Relaxed structures: C2/m NbAs2(10-1) on Cmcm Ca3VN3(010)

3 cells of NbAs2(10-1) on 2 of Ca3VN3(010), with [101] along [100]; the film is strained by −1.2% and −3.0% in the plane and +1.4% along its normal. The learned potential PET-MAD placed the film on the substrate, for up to three pairs of terminations. DFT then relaxed up to 6 Å on each side of the interface, with the rest of the substrate held and the rest of the film rigid, and the same atoms of each slab alone.

The interface (48 As, 60 Ca, 60 N, 24 Nb and 20 V atoms), relaxed in r2SCAN+rVV10:
212
Lattice="0 8.4955 0 -10.0928 0 0 0 0 53.76" pbc="T T F"
Ca -8.831 4.247 6.982
Ca -3.785 4.247 6.982
Ca -6.309 1.919 7.267
Ca -1.262 1.919 7.267
N -6.315 4.245 7.334
N -1.269 4.245 7.334
Ca -6.306 6.57 7.266
Ca -1.259 6.57 7.266
N -8.837 1.682 7.353
N -3.791 1.682 7.353
N -8.841 6.802 7.352
N -3.795 6.802 7.352
V -8.828 8.492 8.001
V -3.781 8.492 8.001
V -6.305 4.245 9.123
V -1.259 4.245 9.123
N -6.309 2.587 9.831
N -1.263 2.587 9.831
N -6.31 5.906 9.827
N -1.264 5.906 9.827
N -8.832 8.493 9.808
N -3.785 8.493 9.808
Ca -8.83 2.417 9.899
Ca -3.783 2.417 9.899
Ca -8.833 6.073 9.898
Ca -3.787 6.073 9.898
Ca -6.307 8.493 9.992
Ca -1.26 8.493 9.992
Ca -8.831 0 12.201
Ca -3.785 0 12.201
Ca -6.308 2.432 12.275
Ca -1.262 2.432 12.275
Ca -6.308 6.063 12.275
Ca -1.262 6.063 12.275
N -6.308 0 12.393
N -1.262 0 12.393
N -8.831 2.604 12.366
N -3.785 2.604 12.366
N -8.831 5.891 12.366
N -3.785 5.891 12.366
V -8.831 4.248 13.117
V -3.785 4.248 13.117
V -6.308 0 14.206
V -1.262 0 14.206
N -8.831 4.248 14.93
N -3.785 4.248 14.93
N -6.308 1.643 14.957
N -1.262 1.643 14.957
Ca -8.831 1.815 15.049
Ca -3.785 1.815 15.049
Ca -8.831 6.68 15.049
Ca -3.785 6.68 15.049
N -6.308 6.852 14.957
N -1.262 6.852 14.957
Ca -6.308 4.248 15.122
Ca -1.262 4.248 15.122
Ca -6.308 1.815 17.433
Ca -1.262 1.815 17.433
Ca -8.831 4.248 17.36
Ca -3.785 4.248 17.36
Ca -6.308 6.68 17.433
Ca -1.262 6.68 17.433
N -8.831 1.643 17.525
N -3.785 1.643 17.525
N -8.831 6.852 17.525
N -3.785 6.852 17.525
N -6.308 4.248 17.552
N -1.262 4.248 17.552
V -8.831 0 18.276
V -3.785 0 18.276
V -6.308 4.248 19.365
V -1.262 4.248 19.365
N -8.831 0 20.089
N -3.785 0 20.089
N -6.308 2.604 20.116
N -1.262 2.604 20.116
N -6.308 5.891 20.116
N -1.262 5.891 20.116
Ca -8.831 2.432 20.207
Ca -3.785 2.432 20.207
Ca -8.831 6.063 20.207
Ca -3.785 6.063 20.207
Ca -6.308 0 20.281
Ca -1.262 0 20.281
Ca -8.831 0 22.518
Ca -3.785 0 22.518
Ca -6.308 2.432 22.592
Ca -1.262 2.432 22.592
Ca -6.308 6.063 22.592
Ca -1.262 6.063 22.592
N -6.308 0 22.711
N -1.262 0 22.711
N -8.831 2.604 22.683
N -3.785 2.604 22.683
N -8.831 5.891 22.683
N -3.785 5.891 22.683
V -8.831 4.248 23.435
V -3.785 4.248 23.435
V -6.308 0 24.523
V -1.262 0 24.523
N -8.831 4.248 25.248
N -3.785 4.248 25.248
N -6.308 1.643 25.275
N -1.262 1.643 25.275
N -6.308 6.852 25.275
N -1.262 6.852 25.275
Ca -8.831 1.815 25.366
Ca -3.785 1.815 25.366
Ca -6.308 4.248 25.44
Ca -1.262 4.248 25.44
Ca -8.831 6.68 25.366
Ca -3.785 6.68 25.366
Ca -8.831 4.239 27.678
Ca -3.787 4.233 27.669
N -8.83 1.652 27.799
N -3.794 1.675 27.771
Ca -6.315 1.83 27.792
Ca -1.261 1.83 27.779
N -1.242 4.244 27.831
Ca -6.316 6.671 27.782
Ca -1.259 6.669 27.767
N -8.833 6.848 27.795
N -3.79 6.839 27.779
N -6.328 4.243 27.859
V -8.835 0.001 28.532
V -3.79 0.012 28.479
V -1.235 4.254 29.629
V -6.344 4.261 29.658
N -6.267 5.963 30.231
N -1.337 5.951 30.221
N -3.798 8.49 30.229
N -6.251 2.569 30.304
N -1.362 2.572 30.258
N -8.891 8.478 30.29
Ca -3.795 6.182 30.451
Ca -3.797 2.317 30.572
Ca -8.839 6.179 30.598
Ca -8.835 2.284 30.681
Ca -1.322 8.492 30.78
Ca -6.244 0.016 30.859
As -4.002 4.489 32.947
As -7.461 4.478 32.963
As -0.591 4.463 32.994
As -7.434 0.881 33.463
As -4.029 0.893 33.492
As -0.61 0.874 33.487
Nb -5.717 2.752 34.127
Nb -2.328 2.737 34.164
Nb -9.062 2.738 34.259
Nb -5.707 5.6 34.719
Nb -2.332 5.598 34.73
Nb -9.066 5.626 34.762
As -7.374 7.617 35.137
As -4.018 7.592 35.134
As -0.664 7.616 35.149
As -7.366 3.938 35.939
As -4.027 3.909 35.914
As -0.664 3.942 35.941
As -9.066 1.545 36.63
As -5.703 1.574 36.594
As -2.341 1.569 36.607
As -9.064 6.406 37.278
As -5.695 6.408 37.253
As -2.35 6.406 37.259
Nb -7.378 8.336 37.782
Nb -4.023 8.344 37.773
Nb -0.663 8.335 37.786
Nb -7.386 2.749 38.374
Nb -4.021 2.749 38.374
Nb -0.657 2.749 38.374
As -9.067 4.689 38.928
As -5.702 4.689 38.928
As -2.338 4.689 38.928
As -9.067 1.039 39.573
As -5.703 1.039 39.573
As -2.339 1.039 39.573
As -7.385 7.201 40.283
As -4.021 7.201 40.283
As -0.657 7.201 40.283
As -7.385 3.552 40.925
As -4.021 3.552 40.925
As -0.657 3.552 40.925
Nb -9.068 5.492 41.481
Nb -5.703 5.492 41.481
Nb -2.339 5.492 41.481
Nb -9.07 8.405 42.073
Nb -5.706 8.405 42.073
Nb -2.341 8.405 42.073
As -7.387 1.855 42.597
As -4.023 1.855 42.597
As -0.658 1.855 42.597
As -7.387 6.701 43.242
As -4.023 6.701 43.242
As -0.658 6.701 43.242
As -9.07 4.374 43.917
As -5.705 4.374 43.917
As -2.341 4.374 43.917
As -9.066 0.665 44.708
As -5.701 0.665 44.708
As -2.337 0.665 44.708
Nb -7.386 2.684 45.114
Nb -4.022 2.684 45.114
Nb -0.658 2.684 45.114
Nb -7.39 5.585 45.675
Nb -4.026 5.585 45.675
Nb -0.661 5.585 45.675
As -9.067 7.466 46.408
As -5.703 7.466 46.408
As -2.338 7.466 46.408
As -9.066 3.829 46.845
As -5.701 3.829 46.845
As -2.337 3.829 46.845

The strained slab of C2/m NbAs2(10-1) alone (48 As and 24 Nb atoms), relaxed in r2SCAN+rVV10:
72
Lattice="0 8.4955 0 -10.0928 0 0 0 0 26.88" pbc="T T F"
As -7.395 4.528 6.49
As -4.031 4.528 6.49
As -0.667 4.528 6.49
As -7.395 0.893 7.019
As -4.031 0.893 7.019
As -0.667 0.893 7.019
Nb -9.077 2.757 7.679
Nb -5.713 2.757 7.679
Nb -2.349 2.757 7.679
Nb -9.077 5.661 8.235
Nb -5.713 5.661 8.235
Nb -2.349 5.661 8.235
As -7.395 7.651 8.679
As -4.031 7.651 8.679
As -0.667 7.651 8.679
As -7.395 3.959 9.424
As -4.031 3.959 9.424
As -0.667 3.959 9.424
As -9.078 1.607 10.123
As -5.713 1.607 10.123
As -2.349 1.607 10.123
As -9.077 6.435 10.775
As -5.713 6.435 10.775
As -2.349 6.435 10.775
Nb -7.395 8.37 11.297
Nb -4.031 8.37 11.297
Nb -0.667 8.37 11.297
Nb -7.396 2.779 11.884
Nb -4.031 2.779 11.884
Nb -0.667 2.779 11.884
As -9.077 4.719 12.439
As -5.712 4.719 12.439
As -2.348 4.719 12.439
As -9.077 1.069 13.083
As -5.713 1.069 13.083
As -2.348 1.069 13.083
As -7.395 7.231 13.793
As -4.031 7.231 13.793
As -0.666 7.231 13.793
As -7.395 3.582 14.436
As -4.031 3.582 14.436
As -0.667 3.582 14.436
Nb -9.077 5.522 14.991
Nb -5.713 5.522 14.991
Nb -2.349 5.522 14.991
Nb -9.08 8.435 15.583
Nb -5.715 8.435 15.583
Nb -2.351 8.435 15.583
As -7.397 1.886 16.107
As -4.032 1.886 16.107
As -0.668 1.886 16.107
As -7.397 6.731 16.753
As -4.032 6.731 16.753
As -0.668 6.731 16.753
As -9.079 4.404 17.427
As -5.715 4.404 17.427
As -2.351 4.404 17.427
As -9.075 0.695 18.218
As -5.711 0.695 18.218
As -2.347 0.695 18.218
Nb -7.396 2.715 18.625
Nb -4.032 2.715 18.625
Nb -0.667 2.715 18.625
Nb -7.4 5.615 19.185
Nb -4.035 5.615 19.185
Nb -0.671 5.615 19.185
As -9.077 7.496 19.918
As -5.712 7.496 19.918
As -2.348 7.496 19.918
As -9.075 3.86 20.356
As -5.711 3.86 20.356
As -2.347 3.86 20.356
